Relaxed point defects in TeBa5Ag2P2O14 (R-3m)

Each is one defect in a periodic cell, named by the atoms that it adds and removes. Nearby atoms may have rearranged, and its site needn't be the most stable one. Unless it was free, the lattice is the bulk crystal's, which may come from another functional.

P in place of one Ag atom (Ag5Ba15O42P7Te3, charge +1, atomic moments summing to 0.9 μB), loosely relaxed in r2SCAN:
72
Lattice="0 -10.1524 0 -8.7922 -5.0762 0 0 3.3841 -12.3816" pbc="T T T"
Ba -3.026 -5.068 -11.269
Ba -0.053 0.068 -11.267
Ba -5.766 -10.213 -11.241
O -4.619 -7.604 -11.24
O -1.367 -7.348 -11.213
O -6.04 -5.299 -11.201
O -4.282 -2.56 -11.237
O -7.452 -2.347 -11.242
O -2.861 -0.103 -11.234
O -8.707 -9.996 -11.1
O -7.413 -7.779 -11.079
O -1.14 -2.725 -10.976
P -8.679 -8.531 -10.363
Ag -2.929 -8.436 -9.816
Ag -5.897 -3.397 -9.814
Ba -8.769 -11.723 -8.8
Ba -5.948 -6.845 -8.783
Ba -2.834 -1.751 -8.837
O -4.266 -4.428 -8.299
O -1.224 0.848 -8.28
O -4.481 -9.495 -8.233
O -3.008 -6.597 -8.248
O -8.78 -6.404 -8.237
O -1.765 -4.419 -8.205
O -7.508 -4.242 -8.22
O -5.73 -1.518 -8.234
O -6.98 -9.506 -8.119
P -3.028 -5.145 -7.698
P -8.78 -4.958 -7.692
P -5.712 -10.235 -7.641
Ba -0.001 -3.352 -6.327
Ba -2.895 -8.488 -6.205
O -5.965 -6.788 -6.187
O -0.001 -6.735 -6.231
O -3.107 -5.15 -6.173
Ba -5.793 -3.402 -6.203
O -2.896 -1.711 -6.206
O -0.032 0.142 -6.165
O -5.629 -10.282 -6.118
P -8.768 -11.825 -4.716
P -5.904 -6.797 -4.668
P -2.889 -1.698 -4.684
O -7.51 -12.555 -4.162
O -8.752 -10.38 -4.151
O -1.621 -2.418 -4.157
O -2.879 -10.399 -4.12
O -7.152 -7.53 -4.099
O -4.64 -7.53 -4.15
O -1.219 -7.47 -4.124
O -5.898 -5.352 -4.093
O -4.136 -2.421 -4.1
Ba -5.871 -10.152 -3.584
Ba -8.791 -5.074 -3.596
Ba -2.933 -5.079 -3.597
Ag -2.97 -8.509 -2.621
Ag -8.783 -8.423 -2.612
Ag -5.867 -3.379 -2.619
Ba -0.052 -6.739 -1.364
O -2.97 -6.693 -1.236
O -1.553 -4.249 -1.223
O -5.953 -11.76 -1.094
O -4.583 -9.352 -1.099
O -1.366 -9.224 -1.061
Ba -5.879 -6.764 -1.084
O -4.337 -4.271 -1.12
O -7.453 -4.192 -1.103
Ba -2.94 -1.699 -1.086
O -0.055 -1.517 -1.102
O -7.358 -9.444 -1.042
Te -2.954 -5.071 -0.091
Te -5.914 -10.176 -0.024
Te -0.007 -10.103 -0.036

P in place of one Te atom (Ag6Ba15O42P7Te2, charge -1), loosely relaxed in r2SCAN:
72
Lattice="0 -10.1524 0 -8.7922 -5.0762 0 0 3.3841 -12.3816" pbc="T T T"
Ba -5.969 -10.208 -11.374
O -1.238 -7.479 -11.364
O -0.001 -5.334 -11.374
Ba -2.822 -5.132 -11.378
O -7.554 -2.399 -11.36
Ba -0.003 0.119 -11.367
O -7.206 -7.575 -11.258
O -4.493 -7.54 -11.264
O -4.292 -2.471 -11.262
O -1.578 -2.484 -11.26
O -5.877 -5.203 -11.25
O -2.922 -0.125 -11.249
Ag -2.888 -8.427 -9.863
Ag -5.908 -3.352 -9.862
Ag -0.003 -3.44 -9.87
Ba -0.001 -6.759 -9.006
Ba -5.852 -6.774 -8.862
Ba -2.94 -1.698 -8.861
O -7.104 -9.412 -8.287
O -2.955 -6.517 -8.278
O -7.539 -4.372 -8.3
O -1.69 -4.338 -8.289
O -5.844 -1.441 -8.277
O -1.256 0.707 -8.299
O -0.004 -1.467 -8.182
O -4.591 -9.412 -8.127
O -4.205 -4.334 -8.125
P -5.876 -10.155 -7.684
P -2.919 -5.079 -7.685
P -0.002 0.005 -7.703
O -8.791 -11.948 -6.206
O -5.996 -10.213 -6.166
Ba -2.771 -8.461 -6.192
O -5.997 -6.699 -6.218
O -2.796 -5.14 -6.166
Ba -6.022 -3.387 -6.193
Ba -0.001 -3.388 -6.189
O -2.798 -1.625 -6.219
O -0.002 0.11 -6.178
P -5.875 -6.764 -4.7
P 0.001 -6.773 -4.681
P -2.917 -1.689 -4.7
O -4.59 -7.51 -4.262
O -4.204 -2.431 -4.259
O -8.789 -10.378 -4.197
O -7.537 -12.554 -4.087
O -2.95 -10.405 -4.102
O -7.103 -7.506 -4.097
O -1.255 -7.474 -4.087
O -5.838 -5.328 -4.101
O -1.689 -2.433 -4.099
Ba -5.856 -10.144 -3.524
Ba -2.939 -5.068 -3.524
Ba -0.002 -0.006 -3.378
Ag -2.884 -8.487 -2.522
Ag -8.79 -8.401 -2.514
Ag -5.906 -3.412 -2.521
O -5.871 -11.714 -1.133
O -7.214 -9.356 -1.124
O -4.498 -9.371 -1.123
O -2.914 -6.635 -1.132
O -4.3 -4.301 -1.122
O -1.587 -4.266 -1.127
Ba -8.791 -11.961 -1.018
O -1.238 -9.44 -1.026
Ba -5.97 -6.712 -1.004
O -8.789 -6.505 -1.01
O -7.554 -4.362 -1.019
Ba -2.819 -1.635 -1.007
P -0.001 -10.15 -0.001
Te -5.864 -10.149 0
Te -2.928 -5.071 0
